Relaxed structures from a DFT study of TiCl4 adsorbed on Ir(111), with a quarter layer of O in fcc hollows (2×2)

They can include metastable forms and reference structures, such as a clean host or a free molecule. Learned potentials proposed many of the starting structures, and made any amorphous part.

A slab (Cl4Ir64O4Ti), relaxed in r2SCAN+rVV10 with the first 32 atoms held:
73
Lattice="10.8437 0 0 -5.4218 9.3909 0 0 0 29" pbc="T T F"
Ir 0 1.565 5
Ir 2.711 1.565 5
Ir 5.422 1.565 5
Ir 8.133 1.565 5
Ir -1.355 3.913 5
Ir 1.355 3.913 5
Ir 4.066 3.913 5
Ir 6.777 3.913 5
Ir -2.711 6.261 5
Ir 0 6.261 5
Ir 2.711 6.261 5
Ir 5.422 6.261 5
Ir -4.066 8.608 5
Ir -1.355 8.608 5
Ir 1.355 8.608 5
Ir 4.066 8.608 5
Ir 1.355 0.783 7.213
Ir 4.066 0.783 7.213
Ir 6.777 0.783 7.213
Ir 9.488 0.783 7.213
Ir 0 3.13 7.213
Ir 2.711 3.13 7.213
Ir 5.422 3.13 7.213
Ir 8.133 3.13 7.213
Ir -1.355 5.478 7.213
Ir 1.355 5.478 7.213
Ir 4.066 5.478 7.213
Ir 6.777 5.478 7.213
Ir -2.711 7.826 7.213
Ir 0 7.826 7.213
Ir 2.711 7.826 7.213
Ir 5.422 7.826 7.213
Ir 1.352 2.336 9.411
Ir 4.071 2.345 9.374
Ir 6.79 2.338 9.411
Ir -1.352 2.353 9.376
Ir -2.704 4.697 9.377
Ir 0.001 4.696 9.379
Ir 2.719 4.694 9.375
Ir 5.421 4.694 9.378
Ir -1.351 7.045 9.398
Ir -4.063 7.052 9.403
Ir 1.358 7.051 9.404
Ir 4.07 7.053 9.405
Ir -5.412 9.387 9.381
Ir -2.717 9.381 9.409
Ir 0.013 9.381 9.399
Ir 2.706 9.388 9.387
Ir 0.048 1.624 11.584
Ir 2.673 1.604 11.625
Ir 5.464 1.606 11.628
Ir 8.087 1.617 11.579
Ir -1.351 3.907 11.558
Ir 1.361 3.857 11.639
Ir 4.069 3.9 11.56
Ir 6.781 3.853 11.639
Ir 2.76 6.243 11.614
Ir 5.374 6.246 11.616
Ir -2.652 6.281 11.631
Ir -0.061 6.285 11.632
Ir -1.354 8.542 11.63
Ir 4.067 8.512 11.595
Ir -4.085 8.614 11.63
Ir 1.38 8.612 11.631
O 4.068 0.779 12.841
O 1.346 5.471 12.845
O 6.787 5.468 12.844
O 9.488 0.742 12.936
Cl -4.329 8.715 14.015
Cl 1.612 8.718 14.018
Ti 4.062 8.699 14.289
Cl 4.061 6.564 14.905
Cl 9.488 0.558 16.09

A slab (Cl4Ir64O4Ti), relaxed in r2SCAN+rVV10 with the first 32 atoms held:
73
Lattice="10.8437 0 0 -5.4218 9.3909 0 0 0 29" pbc="T T F"
Ir 0 1.565 5
Ir 2.711 1.565 5
Ir 5.422 1.565 5
Ir 8.133 1.565 5
Ir -1.355 3.913 5
Ir 1.355 3.913 5
Ir 4.066 3.913 5
Ir 6.777 3.913 5
Ir -2.711 6.261 5
Ir 0 6.261 5
Ir 2.711 6.261 5
Ir 5.422 6.261 5
Ir -4.066 8.608 5
Ir -1.355 8.608 5
Ir 1.355 8.608 5
Ir 4.066 8.608 5
Ir 1.355 0.783 7.213
Ir 4.066 0.783 7.213
Ir 6.777 0.783 7.213
Ir 9.488 0.783 7.213
Ir 0 3.13 7.213
Ir 2.711 3.13 7.213
Ir 5.422 3.13 7.213
Ir 8.133 3.13 7.213
Ir -1.355 5.478 7.213
Ir 1.355 5.478 7.213
Ir 4.066 5.478 7.213
Ir 6.777 5.478 7.213
Ir -2.711 7.826 7.213
Ir 0 7.826 7.213
Ir 2.711 7.826 7.213
Ir 5.422 7.826 7.213
Ir 0.008 0.012 9.399
Ir 2.712 -0.001 9.364
Ir 8.139 0.003 9.371
Ir -1.335 2.341 9.446
Ir 1.358 2.346 9.448
Ir 6.784 2.348 9.384
Ir 4.069 2.35 9.369
Ir -2.688 4.688 9.391
Ir 2.71 4.695 9.368
Ir 5.43 4.694 9.366
Ir -4.049 7.046 9.367
Ir -1.346 7.033 9.42
Ir 1.35 7.04 9.394
Ir 4.085 7.05 9.387
Ir 0.008 9.382 9.37
Ir -0.002 4.676 9.474
Ir 4.078 3.946 11.531
Ir 2.763 6.295 11.52
Ir 1.37 8.589 11.541
Ir 2.742 1.562 11.585
Ir 5.454 1.592 11.628
Ir 7.997 1.604 11.615
Ir -1.369 3.914 11.646
Ir 1.427 3.925 11.595
Ir 6.754 3.855 11.61
Ir -2.696 6.313 11.608
Ir 0.01 6.296 11.623
Ir 5.391 6.302 11.615
Ir 4.087 8.52 11.616
Ir -4.046 8.605 11.555
Ir -1.361 8.583 11.609
Ir 0.123 1.581 11.785
O 9.359 0.744 12.758
O 6.763 5.465 12.848
O 4.106 0.781 12.887
O 2.022 4.19 13.519
Cl -1.751 3.802 14.025
Cl 0.119 6.433 14.04
Cl 0.733 1.644 14.187
Ti 0.582 4.059 14.446
Cl 1.019 4.194 16.588

A slab (Cl4Ir64O4Ti), relaxed in rev-vdW-DF2 with the first 32 atoms held:
73
Lattice="10.9141 0 0 -5.4571 9.4519 0 0 0 29.1885" pbc="T T F"
Ir 0 1.575 5.033
Ir 2.729 1.575 5.033
Ir 5.457 1.575 5.033
Ir 8.186 1.575 5.033
Ir -1.364 3.938 5.033
Ir 1.364 3.938 5.033
Ir 4.092 3.938 5.033
Ir 6.821 3.938 5.033
Ir -2.729 6.302 5.033
Ir 0 6.302 5.033
Ir 2.729 6.302 5.033
Ir 5.457 6.302 5.033
Ir -4.092 8.664 5.033
Ir -1.364 8.664 5.033
Ir 1.364 8.664 5.033
Ir 4.092 8.664 5.033
Ir 1.364 0.788 7.26
Ir 4.092 0.788 7.26
Ir 6.821 0.788 7.26
Ir 9.55 0.788 7.26
Ir 0 3.15 7.26
Ir 2.729 3.15 7.26
Ir 5.457 3.15 7.26
Ir 8.186 3.15 7.26
Ir -1.364 5.514 7.26
Ir 1.364 5.514 7.26
Ir 4.092 5.514 7.26
Ir 6.821 5.514 7.26
Ir -2.729 7.877 7.26
Ir 0 7.877 7.26
Ir 2.729 7.877 7.26
Ir 5.457 7.877 7.26
Ir 0.002 -0.001 9.431
Ir 4.1 2.36 9.442
Ir -0.003 4.719 9.447
Ir 2.736 4.722 9.432
Ir 5.463 4.721 9.442
Ir -4.087 7.088 9.44
Ir 1.369 7.095 9.447
Ir -2.724 9.447 9.44
Ir -1.363 2.376 9.467
Ir 1.365 2.369 9.479
Ir 6.829 2.359 9.465
Ir -2.716 4.719 9.459
Ir -1.351 7.082 9.472
Ir 4.088 7.085 9.479
Ir 0.013 9.444 9.46
Ir 2.718 9.444 9.467
Ir 4.088 3.941 11.629
Ir -4.101 8.669 11.63
Ir 0.047 1.579 11.698
Ir 2.682 1.603 11.717
Ir 5.504 1.615 11.705
Ir 8.133 1.606 11.699
Ir 1.391 3.876 11.654
Ir 6.811 3.878 11.705
Ir -1.344 3.95 11.708
Ir -0.075 6.345 11.665
Ir 2.796 6.309 11.654
Ir 5.41 6.328 11.717
Ir -2.716 6.351 11.689
Ir -1.401 8.629 11.689
Ir 1.364 8.641 11.708
Ir 4.114 8.622 11.698
O 4.093 0.797 12.935
O 9.542 0.792 12.943
O 6.814 5.509 12.935
O 1.329 5.534 13.03
Cl -1.138 4.126 14.104
Cl 1.316 8.375 14.104
Ti 0.09 6.25 14.399
Cl -1.754 7.314 15.046
Cl 1.193 5.613 16.19

A slab (Cl4Ir64O4Ti), relaxed in vdW-DF2 with the first 32 atoms held:
73
Lattice="11.2731 0 0 -5.6365 9.7628 0 0 0 30.1484" pbc="T T F"
Ir 0 1.627 5.198
Ir 2.818 1.627 5.198
Ir 5.637 1.627 5.198
Ir 8.455 1.627 5.198
Ir -1.409 4.068 5.198
Ir 1.409 4.068 5.198
Ir 4.227 4.068 5.198
Ir 7.045 4.068 5.198
Ir -2.818 6.509 5.198
Ir 0 6.509 5.198
Ir 2.818 6.509 5.198
Ir 5.637 6.509 5.198
Ir -4.227 8.949 5.198
Ir -1.409 8.949 5.198
Ir 1.409 8.949 5.198
Ir 4.227 8.949 5.198
Ir 1.409 0.814 7.499
Ir 4.227 0.814 7.499
Ir 7.045 0.814 7.499
Ir 9.864 0.814 7.499
Ir 0 3.254 7.499
Ir 2.818 3.254 7.499
Ir 5.637 3.254 7.499
Ir 8.455 3.254 7.499
Ir -1.409 5.695 7.499
Ir 1.409 5.695 7.499
Ir 4.227 5.695 7.499
Ir 7.045 5.695 7.499
Ir -2.818 8.136 7.499
Ir 0 8.136 7.499
Ir 2.818 8.136 7.499
Ir 5.637 8.136 7.499
Ir 4.235 2.436 9.742
Ir -0.004 4.879 9.749
Ir 2.827 4.876 9.729
Ir 5.644 4.877 9.742
Ir -4.222 7.321 9.739
Ir 1.409 7.327 9.749
Ir -5.635 9.761 9.732
Ir -2.815 9.758 9.739
Ir 7.05 2.438 9.77
Ir -1.41 2.453 9.774
Ir 1.407 2.451 9.781
Ir -2.802 4.872 9.763
Ir -1.399 7.316 9.766
Ir 4.217 7.319 9.781
Ir 0.016 9.753 9.763
Ir 2.808 9.757 9.774
Ir 1.443 3.975 12.045
Ir 4.221 4.071 12
Ir 2.915 6.525 12.045
Ir -0.124 6.58 12.05
Ir -4.241 8.957 12
Ir 0.099 1.665 12.105
Ir 2.731 1.687 12.127
Ir 5.718 1.687 12.114
Ir 8.349 1.688 12.104
Ir 7.035 3.967 12.114
Ir -1.382 4.084 12.086
Ir -2.777 6.584 12.086
Ir 5.541 6.554 12.127
Ir 4.244 8.844 12.105
Ir -1.454 8.876 12.086
Ir 1.408 8.917 12.086
O 9.859 0.816 13.233
O 4.219 0.818 13.259
O 7.037 5.7 13.259
O 1.349 5.729 13.4
Cl -1.101 4.256 14.601
Cl 1.4 8.588 14.601
Ti 0.25 6.364 14.921
Cl -1.604 7.435 15.659
Cl 1.459 5.667 16.656
